Relaxed structures: P-31m PbSb2O6(11-20) on P-6m2 InSe(0001)

2 cells of PbSb2O6(11-20) on 7 of InSe(0001), with [1-10-1] along [5-4-10]; the film is strained by +0.2% and −0.4% in the plane and +0.1% along its normal. The learned potential PET-MAD placed the film on the substrate, for up to three pairs of terminations. DFT then relaxed up to 6 Å on each side of the interface, with the rest of the substrate held and the rest of the film rigid, and the same atoms of each slab alone.

The interface (56 In, 84 O, 14 Pb, 28 Sb and 56 Se atoms), relaxed in r2SCAN+rVV10:
238
Lattice="-2.013 10.4598 0 -8.0519 -6.9732 0 0 0 64.8" pbc="T T F"
Se -8.047 -6.966 6.782
Se -6.034 -3.48 6.782
Se -8.047 0.007 6.782
Se -4.021 0.007 6.782
Se -6.034 3.493 6.782
Se -2.008 3.493 6.782
Se -4.021 6.98 6.782
In -8.047 -4.643 8.053
In -6.034 -1.156 8.053
In -2.008 -1.156 8.053
In -8.047 2.331 8.053
In -4.021 2.331 8.053
In -6.034 5.817 8.053
In -2.008 5.817 8.053
In -8.052 -4.649 10.843
In -6.039 -1.162 10.843
In -2.013 -1.162 10.843
In -8.052 2.324 10.843
In -4.026 2.324 10.843
In -6.039 5.811 10.843
In -2.013 5.811 10.843
Se -6.039 -3.487 12.11
Se -8.052 0 12.11
Se -4.026 0 12.11
Se 0 0 12.11
Se -6.039 3.487 12.11
Se -2.013 3.487 12.11
Se -4.026 6.973 12.11
Se -8.052 -2.324 15.232
Se -4.026 -2.324 15.232
Se -6.039 1.162 15.232
Se -2.013 1.162 15.232
Se -8.052 4.649 15.232
Se -4.026 4.649 15.232
Se -2.013 8.135 15.232
In -6.039 -3.487 16.5
In -8.052 0 16.5
In -4.026 0 16.5
In 0 0 16.5
In -6.039 3.487 16.5
In -2.013 3.487 16.5
In -4.026 6.973 16.5
In -6.039 -3.487 19.288
In -8.052 0 19.288
In -4.026 0 19.288
In 0 0 19.288
In -6.039 3.487 19.288
In -2.013 3.487 19.288
In -4.026 6.973 19.288
Se -8.052 -2.324 20.556
Se -4.026 -2.324 20.556
Se -6.039 1.162 20.556
Se -2.013 1.162 20.556
Se -8.052 4.649 20.556
Se -4.026 4.649 20.556
Se -2.013 8.135 20.556
Se -6.039 -3.487 23.678
Se -8.052 0 23.678
Se -4.026 0 23.678
Se 0 0 23.678
Se -6.039 3.487 23.678
Se -2.013 3.487 23.678
Se -4.026 6.973 23.678
In -8.052 -4.649 24.945
In -6.039 -1.162 24.945
In -2.013 -1.162 24.945
In -8.052 2.324 24.945
In -4.026 2.324 24.945
In -6.039 5.811 24.945
In -2.013 5.811 24.945
In -8.052 -4.649 27.733
In -6.039 -1.162 27.733
In -2.013 -1.162 27.733
In -8.052 2.324 27.733
In -4.026 2.324 27.733
In -6.039 5.811 27.733
In -2.013 5.811 27.733
Se -6.039 -3.487 29.001
Se -8.052 0 29.001
Se -4.026 0 29.001
Se 0 0 29.001
Se -6.039 3.487 29.001
Se -2.013 3.487 29.001
Se -4.026 6.973 29.001
Se -8.052 -2.324 32.123
Se -4.026 -2.324 32.123
Se -6.039 1.162 32.123
Se -2.013 1.162 32.123
Se -8.052 4.649 32.123
Se -4.026 4.649 32.123
Se -2.013 8.135 32.123
In -6.039 -3.478 33.401
In -8.055 0 33.395
In -4.025 0.004 33.413
In 0.001 0.002 33.399
In -6.041 3.477 33.36
In -2.009 3.485 33.388
In -4.027 6.974 33.375
In -6.013 3.452 36.118
In -4.039 6.963 36.145
In -6.019 -3.422 36.196
In -8.08 -0.007 36.194
In -4.007 0.01 36.231
In -0.004 0.013 36.196
In -2.014 3.489 36.18
Se -7.991 4.673 37.345
Se -4.061 4.629 37.392
Se -2.049 8.139 37.433
Se -8.065 -2.317 37.477
Se -3.985 -2.322 37.463
Se -6.071 1.155 37.467
Se -1.987 1.179 37.49
O -6 -3.349 39.895
O -4.068 2.151 39.916
O -9.225 3.847 39.904
O -2.781 5.396 39.951
O -4.617 -0.753 40.389
O -9.531 0.976 40.709
Pb -7.384 5.044 40.73
Pb -2.248 3.289 40.81
Sb -5.183 1.063 40.946
Sb -6.174 -1.83 40.969
Sb -3.092 6.863 41.05
O -3.871 8.71 41.114
Sb -2.184 9.764 41.054
O -6.882 0.025 41.185
O -7.829 -2.469 41.933
O -6.09 2.578 41.926
O -4.771 6.191 41.928
O -1.089 0.834 41.989
O -5.383 -2.315 42.7
O -4.278 0.935 42.691
O -6.497 -4.974 42.845
O -9.289 2.748 42.774
O -2.369 6.369 42.804
O -3.451 3.698 42.868
Pb -8.335 0.552 43.468
Sb -8.012 -6.069 43.619
Sb -6.979 -3.158 43.581
Pb -3.351 -1.185 43.609
Sb -4.986 2.589 43.574
Sb -3.976 5.509 43.611
O -8.539 -4.243 44.186
O -5.527 4.409 44.177
O -7.547 -1.566 44.628
O -6.42 1.705 44.633
O -4.556 7.115 44.641
O -1.397 -0.003 44.658
O -5.878 -3.392 45.236
O -3.976 2.083 45.23
O -9.018 3.883 45.268
O -2.892 5.29 45.276
O -4.868 -0.67 45.617
O -1.849 8.046 45.617
Sb -6.414 -1.76 46.258
Sb -5.408 1.144 46.258
Pb -1.885 3.178 46.26
Pb -6.917 4.922 46.26
Sb -3.395 6.956 46.258
Sb -2.388 9.86 46.258
O -6.955 0.054 46.897
O -3.936 8.77 46.897
O -7.892 -2.646 47.268
O -0.986 1.013 47.266
O -6.019 2.756 47.266
O -4.873 6.071 47.268
O -5.44 -2.326 47.907
O -4.295 0.985 47.907
O -9.327 2.728 47.907
O -2.42 6.391 47.907
O -6.378 -5.029 48.276
O -3.358 3.688 48.276
Sb -7.924 -6.118 48.916
Sb -6.918 -3.215 48.916
Pb -3.394 -1.18 48.919
Pb -8.427 0.564 48.919
Sb -4.904 2.598 48.916
Sb -3.898 5.502 48.916
O -8.465 -4.304 49.556
O -5.446 4.412 49.556
O -7.529 -1.602 49.925
O -1.35 -0.031 49.927
O -6.382 1.713 49.927
O -4.509 7.115 49.925
O -5.804 -3.374 50.566
O -3.93 2.033 50.566
O -8.963 3.776 50.566
O -2.785 5.343 50.566
O -4.868 -0.67 50.934
O -1.849 8.046 50.934
Sb -6.414 -1.76 51.575
Sb -5.408 1.144 51.575
Pb -1.885 3.178 51.577
Pb -6.917 4.922 51.577
Sb -3.395 6.956 51.575
Sb -2.388 9.86 51.575
O -6.955 0.054 52.214
O -3.936 8.77 52.214
O -7.892 -2.646 52.585
O -0.986 1.013 52.583
O -6.019 2.756 52.583
O -4.873 6.071 52.585
O -5.426 -2.339 53.199
O -4.274 0.987 53.198
O -9.307 2.73 53.198
O -2.406 6.377 53.199
O -6.38 -5.028 53.602
O -3.36 3.689 53.602
Sb -7.902 -6.14 54.241
Sb -6.887 -3.212 54.241
Sb -4.883 2.576 54.241
Sb -3.868 5.504 54.241
Pb -3.463 -1.156 54.267
Pb -8.496 0.587 54.267
O -8.419 -4.322 54.975
O -5.4 4.395 54.975
O -7.592 -1.56 55.134
O -1.426 -0.032 55.133
O -6.458 1.711 55.133
O -4.572 7.157 55.134
O -5.768 -3.218 55.877
O -4 1.887 55.877
O -9.032 3.63 55.877
O -2.749 5.498 55.877
O -4.93 -0.649 56.628
O -1.911 8.067 56.628
Sb -6.64 -1.676 56.855
Sb -5.64 1.215 56.855
Sb -3.621 7.04 56.855
Sb -2.62 9.931 56.855
Pb -1.447 3.025 57.147
Pb -6.48 4.768 57.147
O -2.168 -1.607 57.432
O -7.201 0.136 57.432
O -7.691 -2.744 57.973
O -0.771 0.96 57.972
O -5.803 2.704 57.972
O -4.671 5.973 57.973

The strained slab of P-31m PbSb2O6(11-20) alone (84 O, 14 Pb and 28 Sb atoms), relaxed in r2SCAN+rVV10:
126
Lattice="-2.013 10.4598 0 -8.0519 -6.9732 0 0 0 32" pbc="T T F"
O -6.054 -3.301 6.97
O -4.171 2.144 6.971
O -9.204 3.887 6.97
O -3.035 5.416 6.97
O -4.639 -0.742 7.545
O -1.62 7.974 7.545
Pb -2.392 3.36 7.795
Pb -7.425 5.103 7.795
Sb -6.213 -1.813 8.079
Sb -5.215 1.071 8.08
Sb -3.193 6.904 8.08
Sb -2.195 9.787 8.08
O -6.927 0.049 8.278
O -3.908 8.766 8.278
O -7.859 -2.461 9.044
O -1.075 0.855 9.044
O -6.107 2.599 9.044
O -4.839 6.255 9.044
O -5.41 -2.313 9.802
O -4.273 0.968 9.801
O -9.305 2.711 9.8
O -2.39 6.402 9.801
O -6.496 -4.982 9.924
O -3.477 3.735 9.923
Pb -3.337 -1.193 10.632
Pb -8.37 0.55 10.632
Sb -8.011 -6.094 10.677
Sb -6.998 -3.17 10.677
Sb -4.991 2.622 10.677
Sb -3.978 5.546 10.677
O -8.535 -4.276 11.287
O -5.515 4.441 11.287
O -7.564 -1.575 11.728
O -1.39 -0.023 11.729
O -6.423 1.72 11.729
O -4.545 7.141 11.729
O -5.885 -3.395 12.326
O -3.977 2.11 12.326
O -9.01 3.853 12.326
O -2.866 5.321 12.326
O -4.864 -0.666 12.702
O -1.845 8.05 12.702
Sb -6.411 -1.756 13.343
Sb -5.404 1.148 13.343
Pb -1.881 3.183 13.345
Pb -6.913 4.926 13.345
Sb -3.391 6.961 13.343
Sb -2.385 9.864 13.343
O -6.952 0.058 13.982
O -3.932 8.775 13.982
O -7.889 -2.641 14.354
O -0.983 1.017 14.351
O -6.015 2.761 14.351
O -4.869 6.075 14.354
O -5.436 -2.321 14.992
O -4.291 0.989 14.992
O -9.323 2.732 14.992
O -2.417 6.395 14.992
O -6.374 -5.024 15.361
O -3.355 3.692 15.361
Sb -7.92 -6.114 16.001
Sb -6.914 -3.21 16.001
Pb -3.391 -1.175 16.004
Pb -8.423 0.568 16.004
Sb -4.901 2.602 16.001
Sb -3.894 5.506 16.001
O -8.461 -4.3 16.641
O -5.442 4.416 16.641
O -7.525 -1.598 17.01
O -1.346 -0.026 17.012
O -6.379 1.717 17.012
O -4.505 7.119 17.01
O -5.801 -3.369 17.651
O -3.926 2.037 17.651
O -8.959 3.78 17.651
O -2.781 5.347 17.651
O -4.864 -0.666 18.019
O -1.845 8.05 18.019
Sb -6.411 -1.756 18.66
Sb -5.404 1.148 18.66
Pb -1.881 3.183 18.662
Pb -6.913 4.926 18.662
Sb -3.391 6.961 18.66
Sb -2.385 9.864 18.66
O -6.952 0.058 19.299
O -3.932 8.775 19.299
O -7.889 -2.641 19.671
O -0.983 1.017 19.669
O -6.015 2.761 19.669
O -4.869 6.075 19.671
O -5.422 -2.335 20.284
O -4.271 0.991 20.283
O -9.303 2.734 20.283
O -2.402 6.381 20.284
O -6.376 -5.024 20.687
O -3.357 3.693 20.687
Sb -7.899 -6.136 21.326
Sb -6.884 -3.208 21.326
Sb -4.879 2.581 21.326
Sb -3.864 5.509 21.326
Pb -3.46 -1.152 21.352
Pb -8.492 0.591 21.352
O -8.416 -4.318 22.06
O -5.396 4.399 22.06
O -7.588 -1.556 22.219
O -1.422 -0.028 22.218
O -6.455 1.716 22.218
O -4.569 7.161 22.219
O -5.765 -3.214 22.962
O -3.996 1.891 22.962
O -9.029 3.634 22.962
O -2.745 5.503 22.962
O -4.927 -0.645 23.713
O -1.907 8.071 23.713
Sb -6.637 -1.672 23.94
Sb -5.636 1.219 23.94
Sb -3.617 7.045 23.94
Sb -2.617 9.936 23.94
Pb -1.444 3.029 24.232
Pb -6.476 4.772 24.232
O -2.165 -1.603 24.517
O -7.197 0.141 24.517
O -7.687 -2.739 25.058
O -0.767 0.965 25.057
O -5.8 2.708 25.057
O -4.668 5.977 25.058
